Relaxed structures: Fm-3m TiC(100) on Cmce LaOS(201)

6 cells of TiC(100) on 1 of LaOS(201), with [01-1] along [010]; the film is strained by −3.1% and −3.4% in the plane and +1.7% along its normal. The learned potential PET-MAD placed the film on the substrate, for up to three pairs of terminations. DFT then relaxed up to 6 Å on each side of the interface, with the rest of the substrate held and the rest of the film rigid, and the same atoms of each slab alone.

The interface (36 C, 18 La, 18 O, 18 S and 36 Ti atoms), relaxed in r2SCAN+rVV10:
126
Lattice="5.9275 0 0 -2.9637 8.8638 0 0 0 46.08" pbc="T T F"
S 4.667 0.843 6.515
O 1.775 4.88 6.611
La 0.291 3.347 7.012
S 0.141 0.544 8.039
La 2.875 5.381 8.396
O 4.566 3.624 8.634
O 1.632 3.463 8.899
La 3.195 1.593 9.064
S 0.786 7.49 9.276
S -0.757 6.521 10.349
La 0.094 3.405 10.676
O 1.579 1.47 10.906
O 4.525 1.611 10.995
La 2.972 8.54 11.262
S 2.227 5.52 11.478
S 3.703 4.492 12.588
La 2.964 1.43 12.822
O -1.514 8.43 13.138
O 1.45 8.43 13.138
La 0 6.566 13.454
S 0.739 3.503 13.689
S -0.739 2.513 14.791
La 2.964 8.315 15.025
O -1.45 6.451 15.342
O 1.514 6.451 15.342
La 2.964 4.587 15.658
S 2.224 1.524 15.892
S 3.703 0.535 16.994
La 0 6.336 17.229
O 1.45 4.472 17.545
O 4.413 4.472 17.545
La 0 2.608 17.861
S -2.224 8.409 18.095
S 2.224 7.42 19.197
La 2.964 4.357 19.432
O 1.514 2.494 19.748
O 4.478 2.494 19.748
La 2.964 0.629 20.064
S -0.739 6.431 20.299
S 0.717 5.461 21.461
La 0.019 2.389 21.682
O 1.468 0.512 21.869
O 4.379 0.476 21.933
La 2.952 7.542 22.235
S 3.707 4.466 22.603
S 2.151 3.505 23.701
La 2.955 0.592 23.77
O -1.394 7.5 24.04
O 1.462 7.297 24.328
La -0.147 5.565 24.51
S -0.109 1.647 24.634
La 3.07 7.893 25.812
O -1.488 5.923 26.356
S 2.97 0.759 26.909
Ti -1.463 5.701 28.209
C 0.022 4.211 28.54
C 2.967 4.204 28.541
C 2.965 7.181 28.537
C 0.013 1.242 28.581
C 2.973 1.268 28.625
C 0.027 7.133 28.64
Ti 1.473 2.77 28.673
Ti 4.485 2.753 28.67
Ti 1.495 5.686 28.73
Ti 1.498 8.613 28.744
Ti -1.479 8.631 28.759
Ti 2.977 1.253 30.845
C 1.497 2.732 30.793
C 4.459 2.74 30.773
Ti -0.004 4.222 30.837
Ti 2.994 4.224 30.822
C 1.499 5.681 30.801
Ti -0.001 7.14 30.848
C -1.472 8.631 30.821
C 1.493 8.642 30.835
Ti 0.011 1.258 30.86
C -1.472 5.683 30.864
Ti 2.992 7.141 30.864
C 0.014 1.256 33.006
C 2.976 1.257 33.007
Ti 1.497 2.737 33.014
Ti 4.457 2.733 33.031
C 0.016 4.207 33.005
C 2.975 4.203 33.008
Ti -1.469 5.684 33.024
Ti 1.495 5.684 33.034
C 0.017 7.163 33.019
C 2.974 7.164 33.014
Ti -1.467 8.643 33.036
Ti 1.493 8.639 33.022
Ti 0.013 1.255 35.206
Ti 2.977 1.255 35.206
C 1.496 2.73 35.221
C 4.46 2.73 35.221
Ti 0.013 4.209 35.206
Ti 2.977 4.209 35.206
C -1.468 5.685 35.221
C 1.496 5.685 35.221
Ti 0.013 7.164 35.206
Ti 2.977 7.164 35.206
C -1.468 8.639 35.221
C 1.496 8.639 35.221
C 0.013 1.253 37.405
C 2.977 1.253 37.405
Ti 1.496 2.732 37.38
Ti 4.46 2.732 37.38
C 0.013 4.207 37.405
C 2.977 4.207 37.405
Ti -1.468 5.687 37.38
Ti 1.496 5.687 37.38
C 0.013 7.162 37.405
C 2.977 7.162 37.405
Ti -1.468 8.642 37.38
Ti 1.496 8.642 37.38
Ti 0.014 1.254 39.508
Ti 2.977 1.254 39.508
Ti 0.014 4.209 39.508
Ti 2.977 4.209 39.508
Ti 0.014 7.163 39.508
Ti 2.977 7.163 39.508
C 1.496 2.731 39.624
C 4.46 2.731 39.624
C -1.468 5.686 39.624
C 1.496 5.686 39.624
C -1.468 8.641 39.624
C 1.496 8.641 39.624

The strained slab of Fm-3m TiC(100) alone (36 C and 36 Ti atoms), relaxed in r2SCAN+rVV10:
72
Lattice="5.9275 0 0 -2.9637 8.8638 0 0 0 25.6" pbc="T T F"
C 0.015 1.266 7.271
C 2.979 1.266 7.271
C 0.015 4.221 7.272
C 2.979 4.221 7.272
C 0.015 7.176 7.271
C 2.979 7.176 7.271
Ti 1.497 2.743 7.386
Ti 4.46 2.743 7.386
Ti -1.467 5.698 7.386
Ti 1.497 5.698 7.386
Ti -1.467 8.653 7.386
Ti 1.497 8.653 7.386
Ti 0.015 1.266 9.537
Ti 2.979 1.266 9.537
C 1.497 2.744 9.498
C 4.461 2.744 9.498
Ti 0.015 4.221 9.537
Ti 2.979 4.221 9.537
C -1.467 5.698 9.498
C 1.497 5.698 9.498
Ti 0.015 7.175 9.537
Ti 2.979 7.175 9.537
C -1.467 8.653 9.498
C 1.497 8.653 9.498
C 0.015 1.266 11.694
C 2.979 1.266 11.694
Ti 1.497 2.743 11.711
Ti 4.461 2.743 11.711
C 0.015 4.221 11.694
C 2.979 4.221 11.694
Ti -1.467 5.698 11.711
Ti 1.497 5.698 11.711
C 0.015 7.175 11.694
C 2.979 7.175 11.694
Ti -1.467 8.652 11.711
Ti 1.497 8.652 11.711
Ti 0.015 1.267 13.889
Ti 2.979 1.267 13.889
C 1.498 2.742 13.904
C 4.462 2.742 13.904
Ti 0.015 4.221 13.889
Ti 2.979 4.221 13.889
C -1.466 5.697 13.904
C 1.498 5.697 13.904
Ti 0.015 7.176 13.889
Ti 2.979 7.176 13.889
C -1.466 8.651 13.904
C 1.498 8.651 13.904
C 0.015 1.265 16.088
C 2.979 1.265 16.088
Ti 1.498 2.744 16.063
Ti 4.462 2.744 16.063
C 0.015 4.22 16.088
C 2.979 4.22 16.088
Ti -1.466 5.699 16.063
Ti 1.498 5.699 16.063
C 0.015 7.174 16.088
C 2.978 7.174 16.088
Ti -1.466 8.654 16.063
Ti 1.498 8.654 16.063
Ti 0.015 1.266 18.191
Ti 2.979 1.266 18.191
Ti 0.015 4.221 18.191
Ti 2.979 4.221 18.191
Ti 0.015 7.175 18.191
Ti 2.979 7.175 18.191
C 1.498 2.744 18.308
C 4.462 2.744 18.308
C -1.466 5.698 18.308
C 1.498 5.698 18.308
C -1.466 8.653 18.308
C 1.498 8.653 18.308
